Relaxed point defects in HfSnCo (P-62m)

Each is one defect in a periodic cell, named by the atoms that it adds and removes. Nearby atoms may have rearranged, and its site needn't be the most stable one. Unless it was free, the lattice is the bulk crystal's, which may come from another functional.

One interstitial O atom (Co6Hf6OSn6, net moment 0.3 μB), relaxed in r2SCAN with the lattice free:
19
Lattice="0 -0.0002 7.389 3.5175 6.0926 0.0002 -7.0351 0 0" pbc="T T T"
Sn -0.946 1.515 0.02
Sn 2.524 4.425 0.021
Sn -1.731 5.976 0.021
Co -3.569 1.941 0.209
Hf 1.339 2.324 1.828
Hf -2.174 3.593 1.828
Hf 0.681 6 1.828
Co 3.466 6.003 1.828
Co -3.569 1.941 3.446
Sn -0.946 1.515 3.635
Sn 2.524 4.425 3.635
Sn -1.731 5.976 3.635
Co -0.051 3.972 3.77
O -3.569 1.941 5.522
Hf -5.685 2.303 5.522
Hf -2.197 3.593 5.522
Hf 0.694 6.02 5.522
Co 3.466 6.003 5.522
Co -0.051 3.972 7.274
